Relaxed structures from a DFT study of a regular O atom near the interface of amorphous SiO2 on amorphous InGaZnO4 (model 2)

They can include metastable forms and reference structures, such as a clean host or a free molecule. Learned potentials proposed many of the starting structures, and made any amorphous part.

A reaction's end (Ga20HIn20O150Si35Zn20, charge +1), relaxed in r2SCAN:
246
Lattice="11 0 0 0 11 0 0 0 26.7144" pbc="T T T"
O 4.764 3.413 0.005
H 10.397 0.615 0.107
In 0.008 9.033 0.114
O 3.877 9.138 0.16
O 6.508 1.237 0.331
O 7.292 3.685 0.531
Zn 10.653 3.393 0.587
Zn 5.407 10.617 0.596
O 6.725 6.788 0.728
O 9.922 10.895 0.683
Zn 8.321 0.97 0.848
O 6.89 9.4 0.818
Zn 2.742 7.715 1.232
Ga 2.461 10.708 1.246
O 9.807 8.171 1.596
Zn 2.303 2.685 1.678
O 3.91 6.292 1.669
O 9.39 2.366 1.76
O 1.503 9.245 1.792
O 4.139 0.11 1.897
O 0.889 4.096 2.007
O 8.993 5.404 2.045
O 1.54 1.003 2.232
Zn 10.613 6.601 2.365
Zn 10.548 0.868 2.515
In 8.267 9.185 2.509
In 5.676 6.611 2.575
In 7.845 3.456 2.672
O 1.421 6.895 2.901
O 3.447 3.406 2.984
In 2.77 5.33 3.192
O 8.865 10.97 3.333
O 6.535 2.064 3.465
O 7.348 7.591 3.529
Ga 4.544 10.286 3.519
O 6.695 5.056 3.649
Ga 1.575 8.618 3.644
O 3.491 8.782 3.725
O 6.366 10.168 3.783
In 0.068 3.678 3.859
Ga 8.444 5.97 3.851
Zn 4.72 2.436 4.011
O 0.082 1.702 4.324
Zn 1.864 0.905 4.364
O 9.109 4.082 4.385
O 4.389 6.273 4.405
O 10.014 6.726 4.425
O 3.831 0.648 4.54
Ga 7.252 0.715 4.502
O 0.837 10.052 4.595
Zn 10.003 0.054 5.13
O 1.511 4.709 5.103
Zn 6.812 8.651 5.226
Ga 5.662 5.148 5.347
Ga 3.663 7.733 5.454
O 1.735 7.812 5.525
O 4.507 3.658 5.623
O 8.601 1.327 5.652
O 4.982 9.02 5.986
O 8.395 9.52 5.957
Ga 2.711 3.658 6.164
In 0.181 6.37 6.154
O 6.564 6.728 6.151
O 6.164 0.945 6.256
O 2.286 1.841 6.264
In 9.009 3.261 6.418
O 7.004 4.225 6.381
In 4.277 0.075 6.547
Ga 1.04 9.504 6.459
O 10.934 10.984 6.921
O 3.901 6.661 7.006
O 9.496 5.321 7.082
Zn 7.856 0.451 7.34
Zn 6.109 2.712 7.266
Ga 7.693 5.797 7.315
O 2.644 9.896 7.254
Ga 0.83 1.497 7.417
O 10.852 3.047 7.428
O 10.835 8.326 7.426
Zn 5.475 7.708 7.537
Ga 9.012 8.844 7.532
O 2.737 4.127 7.93
O 8.009 2.313 8.127
O 1.013 6.103 8.188
O 8.161 7.418 8.328
Ga 2.917 5.976 8.378
O 4.374 0.634 8.59
Zn 0.052 4.472 8.748
O 8.337 10.137 8.719
Zn 3.3 2.506 8.869
O 5.36 3.072 8.995
O 5.362 8.764 9.047
O 1.629 1.429 9.076
O 7.159 5.247 9.053
Ga 0.621 7.829 9.221
In 3.474 9.73 9.181
O 2.534 7.745 9.527
Ga 8.571 2.715 9.816
O 4.162 5.788 9.785
Ga 8.683 6.18 9.797
Ga 5.625 4.65 9.915
O 0.478 9.592 10.005
Zn 9.789 10.565 9.991
O 9.925 1.502 10.136
O 9.459 4.393 10.15
O 10.282 7.09 10.22
In 6.972 8.932 10.309
In 5.241 1.352 10.435
Ga 0.656 1.976 10.515
O 3.647 2.64 10.84
O 0.999 3.814 10.784
O 7.322 2.156 11.088
Ga 3.682 7.083 11.125
O 3.454 10.602 11.062
O 7.843 7.115 11.163
O 6.061 10.63 11.294
O 8.69 9.732 11.48
Ga 2.69 3.913 11.646
O 5.883 4.735 11.741
In 1.528 10.114 11.733
Zn 10.533 4.659 11.918
O 5.284 7.875 11.855
O 0.878 1.102 12.097
O 2.965 5.677 12.215
In 9.629 7.946 12.233
O 2.678 8.261 12.255
In 7.6 0.391 12.43
Zn 6.908 3.389 12.669
O 10.754 6.298 12.824
In 6.668 6.406 12.766
In 4.358 9.644 12.762
Zn 1.446 7.025 13.148
O 0.277 9.062 13.277
O 2.544 3.415 13.412
O 6.168 1.832 13.469
O 8.071 4.735 13.516
O 10.324 3.456 13.596
O 8.982 0.704 13.82
O 8.147 7.576 13.813
O 2.425 10.475 13.787
In 0.927 2.087 13.903
O 5.602 10.469 14.167
In 3.451 5.054 14.251
O 5.262 6.2 14.393
Si 1.119 9.838 14.469
Si 9.162 4.095 14.568
Si 5.605 0.983 14.744
O 0.159 0.06 14.984
O 2.15 6.484 15.044
Si 9.515 10.97 15.124
O 4.147 1.527 15.211
Si 8.153 8.096 15.346
O 8.959 9.482 15.321
O 8.285 3.021 15.413
O 4.007 8.222 15.576
O 1.636 2.45 15.742
O 9.849 5.009 15.741
Si 5.283 7.225 15.687
O 1.413 8.89 15.735
O 6.584 8.138 15.778
O 6.593 1.138 16.032
Si 2.505 7.744 16.021
Si 3.163 2.392 16.139
O 3.865 3.972 16.148
O 9.187 0.78 16.471
Si 7.981 1.847 16.476
O 8.848 7.221 16.493
O 5.076 6.215 16.938
Si 9.402 5.83 17.072
Si 4.661 4.729 17.408
O 2.546 7.471 17.596
O 3.198 1.919 17.671
O 5.945 3.879 17.795
O 8.258 5.053 17.914
O 7.987 2.402 17.989
O 10.567 6.178 18.142
O 0.781 0.772 18.438
Si 7.409 3.813 18.492
O 3.683 4.793 18.664
Si 2.067 1.745 18.806
Si 2.605 7.89 19.158
O 1.46 3.168 19.271
O 9.898 9.775 19.298
O 3.013 9.433 19.392
Si 10.902 0.038 19.599
Si 10.882 6.532 19.7
O 1.173 7.495 19.77
O 2.94 1.042 19.986
O 3.706 7.037 19.962
O 7.342 3.82 20.098
Si 3.832 5.448 20.146
O 10.003 1.114 20.435
O 9.734 7.411 20.45
O 0.137 5.122 20.48
Si 2.61 10.549 20.507
Si 9.354 8.974 20.645
O 1.015 10.461 20.64
Si 1.294 3.995 20.651
O 5.268 5.22 20.779
O 2.667 4.776 21.03
O 7.77 9.047 21.03
Si 6.542 4.445 21.358
O 1.045 2.884 21.797
Si 9.518 0.555 21.887
O 9.911 9.932 21.898
O 3.259 10.34 21.948
O 7.902 0.522 22.05
O 7.464 5.498 22.133
O 6.003 3.286 22.343
O 5.751 9.94 22.348
Si 7.344 9.996 22.303
O 10.2 1.467 23.029
Si 4.448 10.624 22.979
Si 0.593 2.28 23.21
O 4.744 1.18 23.252
O 9.658 4.877 23.413
O 8.948 7.31 23.395
Si 8.319 5.807 23.46
Si 5.307 2.635 23.62
O 7.902 9.609 23.79
O 1.592 1.269 24.02
O 4.014 3.474 24.194
O 0.606 3.506 24.262
O 0.894 6.078 24.34
Si 8.976 8.562 24.415
O 4.057 9.949 24.39
Si 10.813 4.874 24.52
O 6.387 2.589 24.843
O 7.499 5.518 24.802
O 3.225 7.436 24.83
O 10.392 9.121 24.883
Si 4.161 8.659 25.344
Si 2.044 6.473 25.407
O 5.729 8.212 25.369
Si 1.425 1.314 25.641
Si 3.505 3.667 25.712
O 8.315 7.979 25.832
O 2.739 5.064 25.915
O 10.218 4.857 26.056
O 0.011 1.798 26.227
O 2.521 2.44 26.274
O 1.765 10.858 26.262
Si 6.232 2.754 26.447
Si 6.855 8.109 26.51
O 1.341 7.267 26.629
In 8.278 5.507 26.696

A reaction's end (Ga20HIn20O150Si35Zn20, charge +1), relaxed in r2SCAN:
246
Lattice="11 0 0 0 11 0 0 0 26.7144" pbc="T T T"
O 4.742 3.374 0.004
In 10.963 9.062 0.128
O 3.862 9.138 0.168
O 6.528 1.237 0.305
O 7.266 3.703 0.533
Zn 10.622 3.43 0.642
Zn 5.425 10.627 0.611
Zn 8.355 0.917 0.738
O 6.721 6.789 0.725
O 9.923 10.872 0.741
O 6.891 9.399 0.812
Zn 2.719 7.693 1.23
Ga 2.479 10.678 1.238
O 9.79 8.112 1.576
O 9.375 2.349 1.721
Zn 2.312 2.669 1.71
O 3.917 6.296 1.674
O 1.495 9.236 1.792
O 4.148 0.108 1.898
O 0.896 4.081 2.019
O 9.006 5.374 2.039
O 1.55 0.986 2.202
Zn 10.628 6.581 2.367
Zn 10.532 0.826 2.48
In 8.301 9.2 2.483
In 5.685 6.622 2.581
In 7.845 3.432 2.664
O 1.435 6.885 2.901
O 3.473 3.408 2.982
In 2.79 5.328 3.204
O 8.873 10.941 3.405
O 6.542 2.049 3.473
O 7.371 7.593 3.516
Ga 4.549 10.281 3.523
O 6.702 5.053 3.645
Ga 1.584 8.611 3.645
O 3.496 8.778 3.726
Ga 8.45 5.96 3.839
O 6.366 10.16 3.781
In 0.073 3.667 3.879
Zn 4.732 2.427 4.022
Zn 1.865 0.889 4.35
O 0.086 1.681 4.284
O 9.108 4.066 4.382
O 4.4 6.273 4.411
O 10.026 6.702 4.419
O 3.83 0.643 4.54
Ga 7.271 0.698 4.504
O 0.853 10.044 4.598
Zn 10.017 0.067 5.135
O 1.521 4.702 5.104
Zn 6.822 8.647 5.212
Ga 5.673 5.144 5.346
Ga 3.668 7.731 5.46
O 1.739 7.803 5.527
O 4.514 3.656 5.623
O 8.607 1.332 5.668
O 4.987 9.017 5.986
O 8.373 9.527 5.991
O 6.574 6.727 6.15
Ga 2.719 3.652 6.167
In 0.184 6.367 6.158
O 6.166 0.94 6.258
O 2.282 1.839 6.258
In 9.005 3.26 6.425
O 7.005 4.223 6.389
In 4.282 0.068 6.547
Ga 1.045 9.499 6.46
O 10.941 10.982 6.921
O 3.907 6.661 7.012
O 9.498 5.319 7.088
Zn 7.859 0.437 7.341
Zn 6.114 2.702 7.271
Ga 7.695 5.796 7.321
O 2.649 9.889 7.256
Ga 0.833 1.496 7.42
O 10.855 3.046 7.425
O 10.836 8.323 7.43
Zn 5.486 7.711 7.533
Ga 9.013 8.84 7.547
O 2.743 4.123 7.931
O 8.008 2.305 8.136
O 1.016 6.1 8.191
O 8.163 7.412 8.338
Ga 2.921 5.972 8.381
O 4.376 0.63 8.591
Zn 0.045 4.472 8.744
O 8.339 10.132 8.739
Zn 3.303 2.504 8.874
O 5.362 3.069 8.998
O 1.631 1.429 9.078
O 7.162 5.242 9.059
O 5.367 8.758 9.051
Ga 0.623 7.825 9.225
In 3.48 9.725 9.183
O 2.536 7.742 9.532
Ga 8.572 2.709 9.823
O 4.161 5.782 9.791
Ga 8.684 6.176 9.805
Ga 5.626 4.647 9.918
O 0.476 9.588 10.01
Zn 9.79 10.565 10.007
O 9.929 1.502 10.143
O 9.462 4.389 10.154
O 10.286 7.085 10.226
In 6.978 8.932 10.311
In 5.244 1.349 10.435
Ga 0.66 1.976 10.519
O 3.65 2.636 10.844
O 1.004 3.812 10.792
O 7.323 2.151 11.096
Ga 3.683 7.08 11.129
O 3.455 10.598 11.063
O 7.846 7.113 11.169
O 6.06 10.626 11.298
O 8.691 9.73 11.494
Ga 2.695 3.91 11.651
O 5.883 4.733 11.745
In 1.53 10.111 11.735
Zn 10.539 4.658 11.921
O 5.285 7.871 11.859
O 0.881 1.1 12.1
O 2.965 5.675 12.22
In 9.631 7.942 12.239
O 2.679 8.259 12.259
In 7.596 0.386 12.441
Zn 6.909 3.387 12.671
O 10.755 6.295 12.831
In 6.669 6.404 12.769
In 4.36 9.642 12.762
Zn 1.447 7.024 13.151
O 0.279 9.061 13.28
O 2.552 3.411 13.418
O 6.167 1.834 13.477
O 8.072 4.73 13.521
O 10.327 3.452 13.599
O 8.977 0.701 13.83
O 8.148 7.572 13.819
O 2.427 10.475 13.79
In 0.932 2.086 13.905
O 5.604 10.47 14.169
In 3.453 5.056 14.254
O 5.264 6.202 14.398
Si 1.12 9.839 14.471
Si 9.165 4.091 14.57
Si 5.605 0.982 14.749
O 0.161 0.06 14.986
O 2.152 6.484 15.05
Si 9.517 10.966 15.13
O 4.148 1.523 15.223
O 8.968 9.475 15.328
O 8.292 3.018 15.421
Si 8.152 8.095 15.35
O 4.006 8.226 15.577
O 1.638 2.451 15.747
O 9.853 5.009 15.74
Si 5.283 7.23 15.689
O 1.411 8.89 15.737
O 6.582 8.146 15.78
O 6.596 1.134 16.036
Si 2.505 7.746 16.023
Si 3.165 2.396 16.144
O 3.868 3.974 16.151
O 9.188 0.773 16.479
Si 7.984 1.841 16.48
O 8.835 7.213 16.5
O 5.075 6.222 16.942
Si 9.406 5.827 17.072
Si 4.666 4.734 17.408
O 2.546 7.478 17.599
O 3.199 1.929 17.679
O 5.954 3.886 17.788
O 8.277 5.043 17.926
O 7.985 2.394 17.995
O 10.578 6.186 18.133
O 0.78 0.781 18.438
Si 7.413 3.809 18.493
O 3.691 4.795 18.668
Si 2.065 1.754 18.81
Si 2.604 7.899 19.16
O 1.455 3.174 19.279
O 9.896 9.782 19.288
O 3.01 9.442 19.398
Si 10.898 0.045 19.594
Si 10.881 6.542 19.692
O 1.17 7.506 19.772
O 2.934 1.052 19.994
O 3.704 7.045 19.963
O 7.335 3.816 20.099
Si 3.835 5.457 20.148
O 9.994 1.119 20.43
O 9.725 7.416 20.435
O 0.134 5.135 20.478
Si 2.603 10.557 20.511
Si 9.344 8.978 20.63
O 1.008 10.472 20.641
Si 1.292 4.011 20.651
O 5.271 5.236 20.783
O 2.668 4.785 21.031
O 7.76 9.051 21.013
Si 6.538 4.445 21.358
O 1.032 2.913 21.811
Si 9.507 0.551 21.878
O 9.9 9.93 21.887
O 7.891 0.52 22.044
O 3.248 10.351 21.955
O 7.47 5.484 22.137
O 5.983 3.285 22.332
O 5.74 9.941 22.341
Si 7.333 9.992 22.292
O 10.192 1.457 23.023
Si 4.442 10.625 22.983
Si 0.579 2.274 23.202
O 4.744 1.179 23.267
O 9.664 4.862 23.416
O 8.957 7.301 23.39
Si 8.327 5.799 23.462
Si 5.3 2.64 23.619
O 7.894 9.597 23.775
O 1.589 1.254 23.994
O 4.001 3.476 24.191
O 0.574 3.457 24.304
O 0.899 6.043 24.34
Si 8.973 8.558 24.406
O 4.05 9.949 24.393
Si 10.81 4.851 24.531
O 6.385 2.614 24.835
O 7.511 5.515 24.805
O 3.211 7.441 24.831
O 10.383 9.127 24.878
Si 2.034 6.474 25.411
O 5.714 8.211 25.372
Si 4.147 8.661 25.352
Si 1.47 1.287 25.61
Si 3.496 3.67 25.71
O 8.304 7.978 25.819
O 2.745 5.071 25.925
O 10.213 4.836 26.065
O 0.009 1.736 26.226
O 1.795 10.85 26.244
O 2.478 2.458 26.252
Si 6.229 2.757 26.443
Si 6.848 8.11 26.505
O 1.318 7.268 26.622
H 10.557 0.897 26.698
In 8.273 5.515 26.706

A reaction's end (Ga20HIn20O150Si35Zn20, charge +1), relaxed in r2SCAN:
246
Lattice="11 0 0 0 11 0 0 0 26.7144" pbc="T T T"
In 8.362 5.748 0.049
Zn 9.036 1.151 0.134
O 7.003 1.455 0.106
O 3.601 8.973 0.113
In 0.018 9.083 0.113
O 7.195 3.964 0.52
Zn 10.691 3.525 0.604
O 6.706 6.906 0.746
O 6.825 9.475 0.882
Zn 5.997 0.193 1.036
Ga 2.733 10.427 0.994
O 9.742 10.607 1.075
Zn 2.646 7.516 1.219
O 9.799 7.865 1.349
Zn 2.448 2.723 1.593
O 9.404 2.451 1.704
O 3.951 6.226 1.704
H 1.005 0.77 1.831
O 1.518 9.236 1.794
O 4.321 10.991 1.793
O 0.988 4.066 1.987
O 1.93 0.904 2.076
O 9.042 5.349 2.072
In 8.46 9.169 2.27
Zn 10.688 6.527 2.366
Zn 10.016 0.834 2.637
In 7.803 3.462 2.576
In 5.711 6.662 2.592
O 1.48 6.857 2.909
O 3.541 3.375 2.954
In 2.839 5.283 3.246
O 6.556 1.976 3.367
O 7.453 7.625 3.47
Ga 4.529 10.255 3.494
O 6.725 5.063 3.649
Ga 1.614 8.602 3.627
O 8.777 10.73 3.62
O 3.505 8.755 3.748
In 0.064 3.623 3.795
Ga 8.477 5.965 3.839
O 6.306 10.169 3.828
O 0.122 1.598 4.043
Zn 4.762 2.389 4.025
Zn 1.845 0.82 4.405
O 9.126 4.034 4.372
O 4.428 6.27 4.43
O 10.065 6.695 4.417
O 3.813 0.62 4.519
Ga 7.25 0.675 4.526
O 0.856 9.998 4.621
O 1.521 4.646 5.064
Zn 6.884 8.664 5.144
Zn 9.939 10.865 5.245
Ga 5.698 5.136 5.345
Ga 3.695 7.716 5.484
O 1.765 7.766 5.546
O 4.523 3.638 5.595
O 8.641 1.324 5.656
O 5.03 8.988 6.003
Ga 2.725 3.617 6.14
O 6.628 6.72 6.129
O 8.381 9.524 6.082
O 6.182 0.952 6.247
O 2.228 1.821 6.213
In 0.208 6.335 6.152
In 9.014 3.248 6.409
O 7.011 4.207 6.397
In 4.33 0.015 6.526
Ga 1.077 9.451 6.476
O 10.969 10.946 6.936
O 3.956 6.644 7.033
O 9.517 5.303 7.095
Zn 6.134 2.691 7.294
Ga 7.712 5.78 7.325
O 2.681 9.869 7.253
Zn 7.887 0.421 7.353
Ga 0.83 1.478 7.433
O 10.854 3.026 7.429
Zn 5.549 7.707 7.525
O 10.854 8.299 7.454
Ga 9.034 8.815 7.619
O 2.772 4.095 7.9
O 8.021 2.285 8.137
O 1.042 6.074 8.192
Ga 2.945 5.941 8.373
O 8.166 7.385 8.363
O 4.401 0.615 8.572
Zn 0.028 4.469 8.734
O 8.35 10.121 8.785
Zn 3.32 2.491 8.87
O 5.372 3.054 9.012
O 1.649 1.418 9.076
O 7.168 5.221 9.063
O 5.39 8.738 9.057
Ga 0.642 7.804 9.243
In 3.51 9.71 9.181
O 2.551 7.736 9.54
Ga 8.581 2.692 9.828
O 4.148 5.748 9.809
Ga 8.686 6.155 9.823
Ga 5.632 4.636 9.928
O 0.476 9.567 10.034
O 9.951 1.497 10.137
Zn 9.798 10.56 10.052
O 9.469 4.373 10.158
O 10.296 7.061 10.231
In 6.98 8.922 10.342
In 5.243 1.333 10.443
Ga 0.681 1.978 10.517
O 3.647 2.623 10.844
O 1.02 3.812 10.794
O 7.332 2.139 11.102
Ga 3.687 7.076 11.134
O 3.471 10.595 11.058
O 7.857 7.102 11.184
O 6.064 10.62 11.318
O 8.693 9.723 11.53
Ga 2.715 3.916 11.652
In 1.547 10.11 11.74
O 5.886 4.729 11.753
Zn 10.561 4.663 11.92
O 5.295 7.868 11.86
O 0.892 1.098 12.098
O 2.97 5.681 12.233
In 9.641 7.936 12.253
O 2.696 8.263 12.27
In 7.593 0.383 12.469
Zn 6.921 3.384 12.672
O 10.773 6.297 12.839
In 6.675 6.399 12.783
In 4.372 9.643 12.773
Zn 1.457 7.041 13.175
O 0.292 9.059 13.294
O 2.568 3.413 13.418
O 6.163 1.842 13.484
O 8.082 4.739 13.508
O 10.337 3.467 13.6
O 8.996 0.746 13.827
O 8.153 7.577 13.828
O 2.434 10.484 13.792
In 0.937 2.095 13.896
O 5.617 10.478 14.18
In 3.451 5.064 14.266
O 5.267 6.209 14.406
Si 1.127 9.85 14.48
Si 9.171 4.108 14.566
Si 5.606 0.993 14.761
O 0.163 0.071 14.989
Si 9.518 0.001 15.13
O 2.162 6.5 15.072
O 4.144 1.521 15.233
O 8.936 9.521 15.307
O 8.288 3.042 15.415
Si 8.162 8.118 15.353
O 4.021 8.235 15.594
O 1.633 2.468 15.737
O 9.85 5.033 15.734
Si 5.291 7.23 15.703
O 6.598 8.134 15.802
O 1.427 8.911 15.75
O 6.598 1.161 16.046
Si 2.517 7.765 16.045
Si 3.158 2.403 16.142
O 3.872 3.976 16.153
O 9.191 0.808 16.481
Si 7.985 1.876 16.487
O 8.899 7.27 16.494
O 5.077 6.219 16.95
Si 9.397 5.854 17.063
Si 4.641 4.741 17.427
O 2.554 7.514 17.624
O 3.171 1.943 17.677
O 5.907 3.888 17.862
O 8.206 5.1 17.858
O 7.985 2.449 17.994
O 10.547 6.156 18.16
O 0.751 0.779 18.421
Si 7.4 3.859 18.497
O 3.624 4.833 18.651
Si 2.024 1.768 18.796
Si 2.571 7.921 19.19
O 1.403 3.184 19.264
O 9.871 9.772 19.276
O 2.986 9.459 19.45
Si 10.86 0.049 19.578
Si 10.853 6.544 19.712
O 1.119 7.54 19.764
O 2.896 1.082 19.982
O 3.637 7.047 20.013
O 7.397 3.916 20.106
Si 3.796 5.457 20.146
O 9.93 1.13 20.375
O 9.688 7.416 20.446
O 0.135 5.151 20.509
Si 2.563 10.601 20.53
Si 9.3 8.98 20.62
O 0.966 10.508 20.647
Si 1.268 3.995 20.658
O 5.264 5.257 20.714
O 2.665 4.735 21.038
O 7.71 9.038 20.991
Si 6.517 4.485 21.343
Si 9.407 0.58 21.816
O 0.989 2.874 21.793
O 7.787 0.53 21.937
O 9.832 9.966 21.86
O 3.205 10.465 21.98
O 5.915 3.267 22.218
O 7.361 5.525 22.22
Si 7.258 10.001 22.247
O 5.667 9.876 22.332
O 10.055 1.506 22.969
Si 4.416 10.623 23.009
Si 0.472 2.267 23.182
O 4.873 1.13 23.353
O 9.611 4.954 23.393
O 8.9 7.395 23.406
Si 8.276 5.887 23.499
Si 5.329 2.653 23.568
O 7.845 9.7 23.742
O 1.411 1.221 24.022
O 3.976 3.407 24.129
O 0.478 3.473 24.25
O 0.926 6.012 24.26
Si 8.904 8.666 24.412
O 3.928 9.937 24.386
Si 10.773 4.891 24.488
O 6.471 2.833 24.72
O 3.227 7.358 24.736
O 7.532 5.634 24.884
O 10.306 9.248 24.903
Si 2.057 6.404 25.347
Si 4.053 8.632 25.314
O 5.633 8.289 25.4
Si 1.25 1.284 25.642
Si 3.483 3.567 25.653
O 8.203 8.137 25.817
O 2.772 4.997 25.879
O 10.22 4.917 26.038
O 10.835 1.814 26.232
O 2.398 2.413 26.217
Si 6.365 2.91 26.334
O 1.605 10.838 26.276
Si 6.757 8.237 26.531
O 4.757 3.184 26.627
O 1.317 7.19 26.552

A reaction's end (Ga20HIn20O150Si35Zn20, charge +1), relaxed in HSE06:
246
Lattice="11 0 0 0 11 0 0 0 26.7144" pbc="T T T"
In 10.963 9.043 0.123
O 3.904 9.113 0.124
O 6.52 1.212 0.278
O 7.254 3.679 0.527
Zn 10.598 3.427 0.646
Zn 5.405 10.594 0.581
Zn 8.362 0.897 0.683
O 6.733 6.78 0.713
O 9.941 10.857 0.722
O 6.896 9.38 0.805
Zn 2.756 7.721 1.202
Ga 2.456 10.721 1.257
O 9.812 8.107 1.578
O 9.34 2.327 1.692
Zn 2.288 2.715 1.713
O 3.937 6.324 1.702
O 1.513 9.246 1.778
O 4.145 0.07 1.895
O 0.849 4.087 2.032
O 8.991 5.36 2.021
O 1.546 1.02 2.212
Zn 10.644 6.562 2.354
Zn 10.511 0.833 2.473
In 8.313 9.181 2.463
In 5.711 6.615 2.575
In 7.844 3.416 2.657
O 1.448 6.894 2.901
O 3.454 3.442 2.988
In 2.814 5.365 3.224
O 8.863 10.912 3.394
O 6.538 2.056 3.481
O 7.383 7.589 3.503
Ga 4.541 10.29 3.533
O 6.71 5.053 3.642
Ga 1.598 8.618 3.637
O 3.496 8.789 3.75
Ga 8.459 5.943 3.814
O 6.352 10.16 3.797
In 0.086 3.67 3.905
Zn 4.716 2.439 4.02
O 0.065 1.685 4.269
Zn 1.849 0.895 4.369
O 9.11 4.048 4.36
O 4.415 6.29 4.42
O 10.036 6.666 4.405
Ga 7.26 0.69 4.492
O 3.828 0.646 4.558
O 0.86 10.041 4.595
Zn 10.009 0.059 5.133
O 1.522 4.716 5.104
Zn 6.827 8.645 5.21
Ga 5.685 5.152 5.342
Ga 3.672 7.74 5.471
O 1.74 7.812 5.528
O 4.515 3.68 5.614
O 8.589 1.317 5.655
O 4.994 9.016 6.002
O 8.374 9.52 6.001
In 0.194 6.392 6.141
O 2.26 1.874 6.243
Ga 2.727 3.674 6.167
O 6.574 6.717 6.158
O 6.158 0.943 6.271
In 8.979 3.241 6.392
O 7.014 4.221 6.388
Ga 1.057 9.511 6.461
In 4.298 0.055 6.558
O 10.962 10.995 6.906
O 3.889 6.685 7.028
O 9.507 5.313 7.066
Zn 7.853 0.429 7.338
Zn 6.12 2.707 7.282
Ga 7.703 5.79 7.321
O 2.659 9.897 7.266
Ga 0.828 1.518 7.414
O 10.819 3.041 7.381
O 10.842 8.34 7.43
Zn 5.481 7.705 7.544
Ga 9.017 8.839 7.554
O 2.761 4.144 7.924
O 8.012 2.303 8.134
O 0.999 6.109 8.174
O 8.181 7.397 8.32
Ga 2.904 5.985 8.39
O 4.365 0.633 8.6
Zn 10.906 4.531 8.63
O 8.338 10.123 8.741
Zn 3.284 2.532 8.898
O 5.364 3.082 9.008
O 1.604 1.481 9.078
O 7.143 5.268 9.057
O 5.373 8.764 9.059
Ga 0.608 7.835 9.232
In 3.489 9.717 9.189
O 2.515 7.743 9.536
Ga 8.569 2.709 9.823
O 4.147 5.794 9.802
Ga 8.657 6.199 9.815
Ga 5.614 4.665 9.923
O 0.456 9.589 10.032
Zn 9.772 10.57 10.024
O 9.45 4.401 10.128
O 9.922 1.508 10.161
O 10.26 7.103 10.223
In 6.957 8.958 10.333
In 5.251 1.369 10.417
Ga 0.647 1.987 10.541
O 3.672 2.65 10.86
O 1.006 3.789 10.886
O 7.321 2.159 11.099
O 3.429 10.564 11.064
Ga 3.662 7.072 11.152
O 7.819 7.138 11.174
O 6.048 10.656 11.287
O 8.66 9.736 11.506
Ga 2.698 3.89 11.697
O 5.905 4.755 11.742
In 1.513 10.105 11.744
Zn 10.54 4.662 11.929
O 5.258 7.879 11.879
O 0.883 1.095 12.116
O 2.972 5.66 12.248
In 9.606 7.954 12.244
O 2.654 8.248 12.267
In 7.569 0.397 12.449
Zn 6.899 3.396 12.68
O 10.73 6.314 12.815
In 6.65 6.42 12.778
In 4.326 9.64 12.767
Zn 1.421 7.028 13.174
O 0.263 9.06 13.285
O 6.17 1.836 13.49
O 2.577 3.408 13.464
O 10.32 3.44 13.614
O 8.062 4.716 13.559
O 8.127 7.574 13.825
O 2.409 10.461 13.792
O 8.928 0.643 13.861
In 0.935 2.096 13.91
O 5.571 10.478 14.151
In 3.446 5.069 14.279
O 5.256 6.206 14.411
Si 1.101 9.837 14.475
Si 9.16 4.069 14.59
Si 5.597 0.98 14.75
O 0.139 0.051 14.989
O 2.145 6.492 15.058
O 4.151 1.532 15.232
Si 9.501 10.931 15.153
O 8.308 2.989 15.447
Si 8.14 8.072 15.364
O 8.99 9.429 15.366
O 4 8.226 15.585
Si 5.275 7.232 15.701
O 1.404 8.891 15.739
O 1.638 2.429 15.752
O 9.861 4.984 15.753
O 6.572 8.149 15.79
O 6.588 1.112 16.035
Si 2.499 7.753 16.028
Si 3.163 2.398 16.148
O 3.856 3.98 16.165
O 9.167 0.733 16.501
Si 7.973 1.81 16.492
O 8.79 7.159 16.503
O 5.062 6.224 16.948
Si 9.41 5.8 17.081
Si 4.672 4.732 17.413
O 2.542 7.48 17.601
O 3.205 1.936 17.682
O 5.975 3.897 17.753
O 7.957 2.358 18.008
O 8.318 4.996 17.955
O 10.583 6.197 18.124
O 0.797 0.788 18.439
Si 7.411 3.785 18.493
O 3.728 4.782 18.693
Si 2.079 1.756 18.814
Si 2.611 7.898 19.158
O 1.472 3.172 19.293
O 9.915 9.791 19.273
O 3.02 9.438 19.39
Si 10.916 0.048 19.588
Si 10.89 6.546 19.681
O 1.181 7.502 19.77
O 2.951 1.046 19.987
O 3.713 7.047 19.956
O 7.298 3.805 20.093
Si 3.845 5.464 20.162
O 10.012 1.121 20.42
O 9.738 7.427 20.418
O 0.14 5.138 20.462
Si 2.618 10.554 20.5
Si 9.36 8.986 20.608
O 1.024 10.473 20.632
Si 1.297 4.021 20.654
O 5.267 5.255 20.827
O 2.667 4.801 21.034
O 7.777 9.061 20.987
Si 6.533 4.441 21.362
O 1.033 2.938 21.822
Si 9.523 0.552 21.862
O 9.913 9.934 21.865
O 3.268 10.345 21.938
O 7.912 0.522 22.027
O 7.486 5.466 22.131
O 5.985 3.276 22.329
O 5.766 9.951 22.309
Si 7.358 9.996 22.269
O 10.205 1.452 23.011
Si 4.466 10.617 22.958
Si 0.579 2.282 23.202
O 4.753 1.169 23.259
O 9.669 4.869 23.419
O 8.954 7.298 23.382
Si 8.331 5.798 23.456
Si 5.304 2.629 23.612
O 7.916 9.599 23.751
O 1.595 1.272 23.994
O 4.01 3.466 24.183
O 0.553 3.451 24.314
O 0.907 6.029 24.346
Si 8.98 8.554 24.395
O 4.091 9.926 24.36
Si 10.806 4.852 24.538
O 6.389 2.605 24.826
O 7.513 5.516 24.795
O 3.227 7.435 24.787
O 10.39 9.108 24.877
O 5.741 8.181 25.343
Si 4.179 8.638 25.312
Si 2.056 6.479 25.389
Si 1.486 1.312 25.608
Si 3.51 3.68 25.697
O 8.313 7.984 25.809
O 2.788 5.092 25.907
O 10.199 4.838 26.064
O 0.022 1.728 26.232
O 2.466 2.503 26.248
O 1.857 10.893 26.243
Si 6.226 2.732 26.431
Si 6.859 8.097 26.491
O 1.355 7.282 26.599
H 10.581 0.888 26.692
O 4.746 3.358 26.704
In 8.25 5.482 26.692
